Relaxed structures: TiCrAl6

In TiCrAl6, every Ti atom was replaced by Zr, Hf or Ta. Each began in the structure of TiCrAl6, and the atoms and the lattice relaxed within its symmetry.

TiCrAl6 (P4/mmm), spin-polarized, relaxed in LDA (GPAW) (doubtful):
{"group": "P4/mmm", "cell": {"a": 3.738, "c": 8.204}, "sites": [["Al", "1b", 0, 0, 0.5], ["Al", "1c", 0.5, 0.5, 0], ["Al", "4i", 0, 0.5, 0.2577], ["Cr", "1d", 0.5, 0.5, 0.5], ["Ti", "1a", 0, 0, 0]]}

TiCrAl6 (P4/mmm), spin-polarized, relaxed in TM (VASP):
{"group": "P4/mmm", "cell": {"a": 3.787, "c": 8.252}, "sites": [["Al", "1b", 0, 0, 0.5], ["Al", "1c", 0.5, 0.5, 0], ["Al", "4i", 0, 0.5, 0.2577], ["Cr", "1d", 0.5, 0.5, 0.5], ["Ti", "1a", 0, 0, 0]]}

ZrCrAl6 (P4/mmm), spin-polarized, relaxed in r2SCAN (our DFT code) (doubtful):
{"group": "P4/mmm", "cell": {"a": 3.896, "c": 8.472}, "sites": [["Al", "1b", 0, 0, 0.5], ["Al", "1c", 0.5, 0.5, 0], ["Al", "4i", 0, 0.5, 0.2636], ["Cr", "1d", 0.5, 0.5, 0.5], ["Zr", "1a", 0, 0, 0]]}

TaCrAl6 (P4/mmm), spin-polarized, relaxed in LDA (GPAW):
{"group": "P4/mmm", "cell": {"a": 3.761, "c": 8.18}, "sites": [["Al", "1b", 0, 0, 0.5], ["Al", "1c", 0.5, 0.5, 0], ["Al", "4i", 0, 0.5, 0.2604], ["Cr", "1d", 0.5, 0.5, 0.5], ["Ta", "1a", 0, 0, 0]]}

TaCrAl6 (P4/mmm), spin-polarized, relaxed in TM (VASP):
{"group": "P4/mmm", "cell": {"a": 3.79, "c": 8.229}, "sites": [["Al", "1b", 0, 0, 0.5], ["Al", "1c", 0.5, 0.5, 0], ["Al", "4i", 0, 0.5, 0.2602], ["Cr", "1d", 0.5, 0.5, 0.5], ["Ta", "1a", 0, 0, 0]]}

TaCrAl6 (P4/mmm), spin-polarized, relaxed in r2SCAN (our DFT code) (doubtful):
{"group": "P4/mmm", "cell": {"a": 3.82, "c": 8.284}, "sites": [["Al", "1b", 0, 0, 0.5], ["Al", "1c", 0.5, 0.5, 0], ["Al", "4i", 0, 0.5, 0.2583], ["Cr", "1d", 0.5, 0.5, 0.5], ["Ta", "1a", 0, 0, 0]]}
